Relaxed crystal structures

LiIO4 (I-4), no spin, relaxed in r2SCAN:
{"group": "I-4", "cell": {"a": 5.574, "c": 7.357}, "sites": [["Li", "2a", 0, 0, 0], ["I", "2c", 0, 0.5, 0.25], ["O", "8g", 0.1417, 0.2779, 0.1152]]}

ZnBeBr4 (I-4), relaxed in r2SCAN:
{"group": "I-4", "cell": {"a": 5.771, "c": 10.072}, "sites": [["Be", "2a", 0, 0, 0], ["Zn", "2c", 0, 0.5, 0.25], ["Br", "8g", 0.2235, 0.2267, 0.1195]]}

LiAlBr4 (I-4), relaxed in r2SCAN:
{"group": "I-4", "cell": {"a": 6.028, "c": 10.597}, "sites": [["Li", "2a", 0, 0, 0], ["Al", "2c", 0, 0.5, 0.25], ["Br", "8g", 0.2273, 0.278, 0.1271]]}

GaAsO4 (I-4), relaxed in PBEsol:
{"group": "I-4", "cell": {"a": 5.1, "c": 7.516}, "sites": [["Ga", "2a", 0, 0, 0], ["As", "2c", 0, 0.5, 0.25], ["O", "8g", 0.1531, 0.2666, 0.1275]]}

CdZnCl4 (I-4), relaxed in r2SCAN:
{"group": "I-4", "cell": {"a": 5.609, "c": 10.741}, "sites": [["Cd", "2a", 0, 0, 0], ["Zn", "2c", 0, 0.5, 0.25], ["Cl", "8g", 0.2455, 0.2727, 0.1305]]}
